Relaxed crystal structures

Sn4SbTe7 (P-3m1), relaxed in r2SCAN+rVV10:
{"group": "P-3m1", "cell": {"a": 4.264, "c": 24.431}, "sites": [["Sn", "2d", "1/3", "2/3", 0.1653], ["Sn", "2d", "1/3", "2/3", 0.4207], ["Sb", "1a", 0, 0, 0], ["Te", "1b", 0, 0, 0.5], ["Te", "2c", 0, 0, 0.2318], ["Te", "2d", "1/3", "2/3", 0.6467], ["Te", "2d", "1/3", "2/3", 0.9248]]}

Sn3Te4 (Pm-3m), relaxed in r2SCAN+rVV10:
{"group": "Pm-3m", "cell": {"a": 6.109}, "sites": [["Sn", "3c", 0, 0.5, 0.5], ["Te", "1b", 0.5, 0.5, 0.5], ["Te", "3d", 0.5, 0, 0]]}

Sn3Te4 (R-3m), relaxed in PBEsol:
{"group": "R-3m", "cell": {"a": 4.266, "c": 40.953}, "sites": [["Sn", "3a", 0, 0, 0], ["Sn", "6c", 0, 0, 0.4277], ["Te", "6c", 0, 0, 0.1347], ["Te", "6c", 0, 0, 0.2886]]}

Sn4SbTe3 (R-3m), relaxed in r2SCAN+rVV10:
{"group": "R-3m", "cell": {"a": 4.418, "c": 43.435}, "sites": [["Sb", "3a", 0, 0, 0], ["Sn", "6c", 0, 0, 0.124], ["Sn", "6c", 0, 0, 0.3716], ["Te", "6c", 0, 0, 0.2503], ["Te", "3b", 0, 0, 0.5]]}
